Relaxed structures: P63mc CdS(10-10) on Pm-3m BaSnO3(100)

3 cells of CdS(10-10) on 5 of BaSnO3(100), with [1-210] along [010]; the film is strained by +1.7% and −0.6% in the plane and −0.3% along its normal. The learned potential PET-MAD placed the film on the substrate, for up to three pairs of terminations. DFT then relaxed up to 6 Å on each side of the interface, with the rest of the substrate held and the rest of the film rigid, and the same atoms of each slab alone.

The interface (25 Ba, 36 Cd, 75 O, 36 S and 25 Sn atoms), relaxed in r2SCAN+rVV10:
197
Lattice="4.1233 0 0 0 20.6164 0 0 0 53.76" pbc="T T F"
O 2.059 2.06 6.946
O 2.059 6.183 6.946
O 2.059 10.307 6.946
O 2.059 14.43 6.946
O 2.059 18.553 6.946
Ba 0.001 -0.001 7.07
Ba 0.001 4.122 7.07
Ba 0.001 8.245 7.07
Ba 0.001 12.369 7.07
Ba 0.001 16.492 7.07
O 2.062 -0.002 9.007
O 0 2.06 9.006
Sn 2.061 2.059 8.985
O 2.062 4.122 9.007
O 0 6.183 9.006
Sn 2.061 6.183 8.985
O 2.062 8.245 9.007
O 0 10.307 9.006
Sn 2.061 10.306 8.985
O 2.062 12.368 9.007
O 0 14.43 9.006
Sn 2.061 14.429 8.985
O 2.062 16.491 9.007
O 0 18.553 9.006
Sn 2.061 18.552 8.985
O 2.061 2.062 11.056
Ba 4.121 4.12 11.085
O 2.061 6.185 11.056
Ba 4.121 8.244 11.085
O 2.061 10.309 11.056
Ba 4.121 12.367 11.085
O 2.061 14.432 11.056
Ba 4.121 16.49 11.085
O 2.061 18.555 11.056
Ba 4.121 20.614 11.085
O 2.062 0 13.119
O 0 2.062 13.119
Sn 2.062 2.062 13.119
O 2.062 4.123 13.119
O 0 6.185 13.119
Sn 2.062 6.185 13.119
O 2.062 8.246 13.119
O 0 10.308 13.119
Sn 2.062 10.308 13.119
O 2.062 12.37 13.119
O 0 14.431 13.119
Sn 2.062 14.431 13.119
O 2.062 16.493 13.119
O 0 18.555 13.119
Sn 2.062 18.555 13.119
Ba 0 0 15.181
O 2.062 2.062 15.181
Ba 0 4.123 15.181
O 2.062 6.185 15.181
Ba 0 8.246 15.181
O 2.062 10.308 15.181
Ba 0 12.37 15.181
O 2.062 14.431 15.181
Ba 0 16.493 15.181
O 2.062 18.555 15.181
O 2.062 0 17.242
O 0 2.062 17.242
Sn 2.062 2.062 17.242
O 2.062 4.123 17.242
O 0 6.185 17.242
Sn 2.062 6.185 17.242
O 2.062 8.246 17.242
O 0 10.308 17.242
Sn 2.062 10.308 17.242
O 2.062 12.37 17.242
O 0 14.431 17.242
Sn 2.062 14.431 17.242
O 2.062 16.493 17.242
O 0 18.555 17.242
Sn 2.062 18.555 17.242
Ba 0 0 19.304
O 2.062 2.062 19.304
Ba 0 4.123 19.304
O 2.062 6.185 19.304
Ba 0 8.246 19.304
O 2.062 10.308 19.304
Ba 0 12.37 19.304
O 2.062 14.431 19.304
Ba 0 16.493 19.304
O 2.062 18.555 19.304
Sn 2.057 10.318 21.349
O 4.118 10.3 21.348
O 2.06 12.382 21.318
O 2.052 16.477 21.343
Sn 2.044 18.549 21.338
O 2.052 0.004 21.371
O 0.007 2.051 21.379
Sn 2.068 2.069 21.382
O 2.07 4.121 21.36
O 0.012 6.194 21.372
Sn 2.073 6.175 21.384
O 2.061 8.247 21.387
O 0.002 14.44 21.378
Sn 2.063 14.427 21.36
O 4.104 18.547 21.355
Ba 4.095 0.031 23.399
Ba 4.116 8.24 23.378
O 2.039 10.464 23.388
Ba 4.122 12.392 23.395
O 2.092 14.382 23.449
Ba 4.098 16.431 23.395
O 2.006 18.47 23.365
O 2.098 2.12 23.475
Ba 0.032 4.119 23.476
O 2.109 6.117 23.468
O 2.028 8.334 25.129
O 1.995 20.521 25.168
O 2.007 16.522 25.31
Sn 2.016 10.292 25.416
O 0.054 14.236 25.428
Sn 1.952 18.513 25.362
O 0.058 2.179 25.532
O 0.07 6.039 25.452
O 4.081 10.422 25.493
Sn 2.098 14.491 25.533
Sn 2.106 1.951 25.564
Sn 2.108 6.338 25.553
O 2.08 12.314 25.693
O 4.015 18.64 25.681
O 2.161 4.097 25.768
Cd 3.966 4.333 27.06
Cd 3.986 12.303 27.096
Cd 3.674 19.465 27.806
S 2.456 6.913 27.949
S 2.364 0.948 27.953
S 2.499 14.375 27.995
Cd 0.374 8.318 28.577
S 1.136 10.764 28.589
S 1.328 18.004 28.697
Cd 0.422 15.606 28.882
S 1.247 4.044 29.003
Cd 0.178 1.889 29.247
Cd 0.619 11.74 30.957
S 0.58 7.643 31.105
S 0.579 14.404 31.138
Cd 0.616 18.654 31.119
Cd 0.563 5.13 31.162
S 0.586 0.555 31.303
Cd 2.667 1.559 32.33
S 2.667 4.129 32.332
Cd 2.667 8.431 32.33
S 2.667 11.001 32.332
Cd 2.667 15.303 32.33
S 2.667 17.873 32.332
S 2.668 0.691 34.716
Cd 2.667 4.995 34.717
S 2.668 7.563 34.716
Cd 2.667 11.867 34.717
S 2.668 14.435 34.716
Cd 2.667 18.739 34.717
Cd 0.605 1.559 35.914
S 0.605 4.129 35.915
Cd 0.605 8.431 35.914
S 0.605 11.001 35.915
Cd 0.605 15.303 35.914
S 0.605 17.873 35.915
S 0.606 0.691 38.3
Cd 0.606 4.995 38.3
S 0.606 7.563 38.3
Cd 0.606 11.867 38.3
S 0.606 14.435 38.3
Cd 0.606 18.739 38.3
Cd 2.667 1.559 39.498
S 2.667 4.129 39.499
Cd 2.667 8.431 39.498
S 2.667 11.001 39.499
Cd 2.667 15.303 39.498
S 2.667 17.873 39.499
S 2.668 0.691 41.883
Cd 2.667 4.995 41.884
S 2.668 7.563 41.883
Cd 2.667 11.867 41.884
S 2.668 14.435 41.883
Cd 2.667 18.739 41.884
Cd 0.606 1.62 43.006
Cd 0.606 8.492 43.006
Cd 0.606 15.365 43.006
S 0.606 4.167 43.108
S 0.606 11.039 43.108
S 0.606 17.912 43.108
S 0.607 0.774 45.426
S 0.607 7.647 45.426
S 0.607 14.519 45.426
Cd 0.609 5.042 45.555
Cd 0.609 11.914 45.555
Cd 0.609 18.787 45.555
Cd 2.668 2.05 46.043
Cd 2.668 8.922 46.043
Cd 2.668 15.794 46.043
S 2.67 4.34 46.787
S 2.67 11.212 46.787
S 2.67 18.084 46.787

The strained slab of P63mc CdS(10-10) alone (36 Cd and 36 S atoms), relaxed in r2SCAN+rVV10:
72
Lattice="4.1233 0 0 0 20.6164 0 0 0 33.6" pbc="T T F"
S 2.621 0.916 7.12
S 2.624 7.788 7.122
S 2.624 14.66 7.122
Cd 2.622 5.498 7.867
Cd 2.62 12.37 7.864
Cd 2.621 19.242 7.866
Cd 0.558 1.623 8.35
Cd 0.561 8.496 8.35
Cd 0.562 15.366 8.352
S 0.561 4.228 8.48
S 0.559 11.1 8.48
S 0.56 17.972 8.483
S 0.558 0.752 10.801
S 0.558 7.624 10.802
S 0.558 14.495 10.803
Cd 0.558 5.077 10.901
Cd 0.558 11.949 10.899
Cd 0.558 18.821 10.902
Cd 2.62 1.577 12.023
S 2.62 4.146 12.024
Cd 2.62 8.449 12.023
S 2.62 11.018 12.024
Cd 2.62 15.321 12.023
S 2.62 17.89 12.024
S 2.621 0.708 14.409
Cd 2.62 5.012 14.409
S 2.621 7.58 14.409
Cd 2.62 11.884 14.409
S 2.621 14.452 14.409
Cd 2.62 18.756 14.409
Cd 0.558 1.577 15.607
S 0.558 4.146 15.608
Cd 0.558 8.449 15.607
S 0.558 11.018 15.608
Cd 0.558 15.321 15.607
S 0.558 17.89 15.608
S 0.559 0.708 17.992
Cd 0.558 5.012 17.993
S 0.559 7.58 17.992
Cd 0.558 11.884 17.993
S 0.559 14.452 17.992
Cd 0.558 18.756 17.993
Cd 2.62 1.577 19.19
S 2.62 4.146 19.192
Cd 2.62 8.449 19.19
S 2.62 11.018 19.192
Cd 2.62 15.321 19.19
S 2.62 17.89 19.192
S 2.621 0.708 21.576
Cd 2.62 5.012 21.577
S 2.621 7.58 21.576
Cd 2.62 11.884 21.577
S 2.621 14.452 21.576
Cd 2.62 18.756 21.577
Cd 0.559 1.638 22.699
Cd 0.559 8.51 22.699
Cd 0.559 15.382 22.699
S 0.558 4.185 22.801
S 0.558 11.057 22.801
S 0.558 17.929 22.801
S 0.559 0.792 25.119
S 0.559 7.664 25.119
S 0.559 14.536 25.119
Cd 0.562 5.06 25.248
Cd 0.562 11.932 25.248
Cd 0.562 18.804 25.248
Cd 2.621 2.068 25.735
Cd 2.621 8.94 25.735
Cd 2.621 15.812 25.735
S 2.623 4.357 26.48
S 2.623 11.229 26.48
S 2.623 18.101 26.48

The interface (25 Ba, 36 Cd, 75 O, 36 S and 25 Sn atoms), relaxed in r2SCAN+rVV10:
197
Lattice="4.1233 0 0 0 20.6164 0 0 0 53.76" pbc="T T F"
O 2.064 -0.002 6.847
O 4.122 2.059 6.847
O 2.064 4.122 6.847
O 4.122 6.182 6.847
O 2.064 8.245 6.847
O 4.122 10.306 6.847
O 2.064 12.368 6.847
O 4.122 14.429 6.847
O 2.064 16.491 6.847
O 4.122 18.552 6.847
Sn 2.06 2.06 6.866
Sn 2.06 6.184 6.866
Sn 2.06 10.307 6.866
Sn 2.06 14.43 6.866
Sn 2.06 18.553 6.866
Ba 4.122 4.12 8.838
Ba 4.122 8.243 8.838
Ba 4.122 12.366 8.838
Ba 4.122 16.49 8.838
Ba 4.122 20.613 8.838
O 2.062 2.061 8.892
O 2.062 6.184 8.892
O 2.062 10.307 8.892
O 2.062 14.43 8.892
O 2.062 18.554 8.892
O 2.064 -0.002 10.949
O 0.001 2.061 10.948
O 2.064 4.122 10.949
O 0.001 6.184 10.948
O 2.064 8.245 10.949
O 0.001 10.308 10.948
O 2.064 12.368 10.949
O 0.001 14.431 10.948
O 2.064 16.491 10.949
O 0.001 18.554 10.948
Sn 2.062 2.06 10.954
Sn 2.062 6.183 10.954
Sn 2.062 10.306 10.954
Sn 2.062 14.43 10.954
Sn 2.062 18.553 10.954
Ba 0 0 13.008
O 2.062 2.062 13.008
Ba 0 4.123 13.008
O 2.062 6.185 13.008
Ba 0 8.246 13.008
O 2.062 10.308 13.008
Ba 0 12.37 13.008
O 2.062 14.431 13.008
Ba 0 16.493 13.008
O 2.062 18.555 13.008
O 2.062 0 15.07
O 0 2.062 15.07
Sn 2.062 2.062 15.07
O 2.062 4.123 15.07
O 0 6.185 15.07
Sn 2.062 6.185 15.07
O 2.062 8.246 15.07
O 0 10.308 15.07
Sn 2.062 10.308 15.07
O 2.062 12.37 15.07
O 0 14.431 15.07
Sn 2.062 14.431 15.07
O 2.062 16.493 15.07
O 0 18.555 15.07
Sn 2.062 18.555 15.07
Ba 0 0 17.132
O 2.062 2.062 17.132
Ba 0 4.123 17.132
O 2.062 6.185 17.132
Ba 0 8.246 17.132
O 2.062 10.308 17.132
Ba 0 12.37 17.132
O 2.062 14.431 17.132
Ba 0 16.493 17.132
O 2.062 18.555 17.132
O 2.062 0 19.194
O 0 2.062 19.194
Sn 2.062 2.062 19.194
O 2.062 4.123 19.194
O 0 6.185 19.194
Sn 2.062 6.185 19.194
O 2.062 8.246 19.194
O 0 10.308 19.194
Sn 2.062 10.308 19.194
O 2.062 12.37 19.194
O 0 14.431 19.194
Sn 2.062 14.431 19.194
O 2.062 16.493 19.194
O 0 18.555 19.194
Sn 2.062 18.555 19.194
Ba 0 4.101 21.247
O 2.062 6.165 21.212
Ba 0 8.28 21.22
Ba 0 12.344 21.229
O 2.062 14.383 21.221
Ba 0 16.504 21.216
Ba 0 0.006 21.281
O 2.062 2.007 21.307
O 2.062 10.345 21.258
O 2.062 18.641 21.283
O 2.062 16.495 23.135
O 0 6.192 23.196
Sn 2.062 6.217 23.226
O 2.062 8.292 23.203
O 0 14.396 23.21
Sn 2.062 14.415 23.249
O 2.062 4.118 23.295
O 0 2.038 23.434
Sn 2.062 2.084 23.421
O 0 10.32 23.394
Sn 2.062 10.309 23.361
O 2.062 12.341 23.36
Sn 2.062 18.525 23.377
O 0 18.582 23.392
O 2.062 20.608 23.55
O 2.062 6.299 25.195
O 2.062 14.516 25.24
Ba 0 16.325 25.169
Ba 0.001 4.382 25.297
Ba 0 8.18 25.264
Ba 0 12.474 25.306
Ba 0 0.003 25.412
O 2.062 18.227 25.45
O 2.062 2.196 25.524
O 2.062 10.184 25.469
Cd 2.063 2.748 27.663
Cd 2.062 10.247 27.704
Cd 2.062 17.696 27.672
S 2.062 12.748 27.918
S 2.063 5.348 27.976
S 2.063 20.133 27.98
S 0.001 16.383 28.608
S 0.001 9.095 28.72
Cd 0.001 6.421 28.872
S 0.001 2.412 29.02
Cd 0.001 13.73 28.971
Cd 0.001 20.555 29.349
Cd 0.001 10.122 31.152
Cd 0.001 16.92 31.155
Cd 0.001 3.425 31.333
S 0.001 12.73 31.306
S 0.001 5.926 31.36
S 0.001 19.443 31.525
S 2.063 2.458 32.468
Cd 2.063 6.761 32.467
S 2.063 9.33 32.468
Cd 2.063 13.633 32.467
S 2.063 16.203 32.468
Cd 2.063 20.505 32.467
Cd 2.063 3.324 34.853
S 2.063 5.892 34.852
Cd 2.063 10.196 34.853
S 2.063 12.764 34.852
Cd 2.063 17.068 34.853
S 2.063 19.637 34.852
S 0.001 2.458 36.052
Cd 0.001 6.761 36.05
S 0.001 9.33 36.052
Cd 0.001 13.633 36.05
S 0.001 16.203 36.052
Cd 0.001 20.505 36.05
Cd 0.001 3.324 38.437
S 0.002 5.892 38.436
Cd 0.001 10.196 38.437
S 0.002 12.764 38.436
Cd 0.001 17.068 38.437
S 0.002 19.637 38.436
S 2.063 2.458 39.636
Cd 2.063 6.761 39.634
S 2.063 9.33 39.636
Cd 2.063 13.633 39.634
S 2.063 16.203 39.636
Cd 2.063 20.505 39.634
Cd 2.063 3.324 42.021
S 2.063 5.892 42.02
Cd 2.063 10.196 42.021
S 2.063 12.764 42.02
Cd 2.063 17.068 42.021
S 2.063 19.637 42.02
Cd 0.002 6.822 43.143
Cd 0.002 13.694 43.143
Cd 0.002 20.566 43.143
S 0.002 2.497 43.245
S 0.002 9.369 43.245
S 0.002 16.241 43.245
S 0.002 5.976 45.563
S 0.002 12.848 45.563
S 0.002 19.72 45.563
Cd 0.005 3.372 45.692
Cd 0.005 10.244 45.692
Cd 0.005 17.116 45.692
Cd 2.063 0.38 46.179
Cd 2.063 7.252 46.179
Cd 2.063 14.124 46.179
S 2.066 2.669 46.924
S 2.066 9.541 46.924
S 2.066 16.413 46.924
